Relaxed surfaces of HO7Mg7F (P-3m1)

Miller indices refer to the conventional cell with roughly a = 3.0 Å, c = 38.1 Å. A slab's termination, or an adsorbate's site, needn't be the most stable one. Unless it was free, the lattice is the bulk crystal's, which may come from another functional.

A (0001) slab (2 F, 2 H, 14 Mg and 14 O atoms), relaxed in r2SCAN+rVV10:
32
Lattice="2.9801 0 0 -1.49 2.5808 0 0 0 49.8671" pbc="T T F"
F 0 1.721 7.103
Mg 0 0 8.06
O 1.49 0.86 9.275
Mg 0 1.721 10.485
O 0 0 11.694
Mg 1.49 0.86 12.904
O 0 1.721 14.113
Mg 0 0 15.322
O 1.49 0.86 16.531
Mg 0 1.721 17.741
O 0 0 18.95
Mg 1.49 0.86 20.16
O 0 1.721 21.371
Mg 0 0 22.586
O 1.49 0.86 23.655
H 1.49 0.86 24.614
H 0 1.721 25.253
O 0 1.721 26.212
Mg 0 0 27.281
O 1.49 0.86 28.496
Mg 0 1.721 29.708
O 0 0 30.917
Mg 1.49 0.86 32.126
O 0 1.721 33.336
Mg 0 0 34.545
O 1.49 0.86 35.754
Mg 0 1.721 36.964
O 0 0 38.173
Mg 1.49 0.86 39.382
O 0 1.721 40.592
Mg 0 0 41.807
F 1.49 0.86 42.764

A (0001) slab (2 F, 2 H, 14 Mg and 14 O atoms), relaxed in r2SCAN+rVV10:
32
Lattice="2.9801 0 0 -1.49 2.5808 0 0 0 51.6598" pbc="T T F"
H 0 1.721 7.112
O 0 1.721 8.066
Mg 0 0 9.125
O 1.49 0.86 10.344
Mg 0 1.721 11.556
O 0 0 12.766
Mg 1.49 0.86 13.976
O 0 1.721 15.186
Mg 0 0 16.397
O 1.49 0.86 17.606
Mg 0 1.721 18.817
O 0 0 20.027
Mg 1.49 0.86 21.238
O 0 1.721 22.448
Mg 0 0 23.662
F 1.49 0.86 24.618
F 0 1.721 27.041
Mg 0 0 27.997
O 1.49 0.86 29.212
Mg 0 1.721 30.422
O 0 0 31.633
Mg 1.49 0.86 32.843
O 0 1.721 34.053
Mg 0 0 35.263
O 1.49 0.86 36.474
Mg 0 1.721 37.683
O 0 0 38.894
Mg 1.49 0.86 40.104
O 0 1.721 41.316
Mg 0 0 42.534
O 1.49 0.86 43.594
H 1.49 0.86 44.548

A (0001) slab (4 F, 4 H, 28 Mg and 28 O atoms), relaxed in r2SCAN+rVV10 with the first 34 atoms held:
64
Lattice="2.9801 0 0 -1.49 2.5808 0 0 0 87.8361" pbc="T T F"
H 1.49 0.86 24.619
H 0 1.721 25.248
O 0 1.721 26.208
Mg 0 0 27.273
O 1.49 0.86 28.485
Mg 0 1.721 29.693
O 0 0 30.899
Mg 1.49 0.86 32.105
O 0 1.721 33.311
Mg 0 0 34.517
O 1.49 0.86 35.722
Mg 0 1.721 36.928
O 0 0 38.134
Mg 1.49 0.86 39.34
O 0 1.721 40.547
Mg 0 0 41.757
F 1.49 0.86 42.707
F 0 1.721 45.129
Mg 0 0 46.079
O 1.49 0.86 47.289
Mg 0 1.721 48.496
O 0 0 49.702
Mg 1.49 0.86 50.908
O 0 1.721 52.114
Mg 0 0 53.32
O 1.49 0.86 54.525
Mg 0 1.721 55.731
O 0 0 56.937
Mg 1.49 0.86 58.143
O 0 1.721 59.351
Mg 0 0 60.563
O 1.49 0.86 61.628
H 1.49 0.86 62.588
H 0 1.721 63.217
F 0 1.721 7.106
Mg 0 0 8.062
O 1.49 0.86 9.277
Mg 0 1.721 10.487
O 0 0 11.697
Mg 1.49 0.86 12.907
O 0 1.721 14.116
Mg 0 0 15.326
O 1.49 0.86 16.535
Mg 0 1.721 17.745
O 0 0 18.954
Mg 1.49 0.86 20.164
O 0 1.721 21.375
Mg 0 0 22.591
O 1.49 0.86 23.66
O 0 1.721 64.176
Mg 0 0 65.245
O 1.49 0.86 66.461
Mg 0 1.721 67.672
O 0 0 68.882
Mg 1.49 0.86 70.091
O 0 1.721 71.301
Mg 0 0 72.51
O 1.49 0.86 73.72
Mg 0 1.721 74.929
O 0 0 76.139
Mg 1.49 0.86 77.349
O 0 1.721 78.559
Mg 0 0 79.774
F 1.49 0.86 80.73
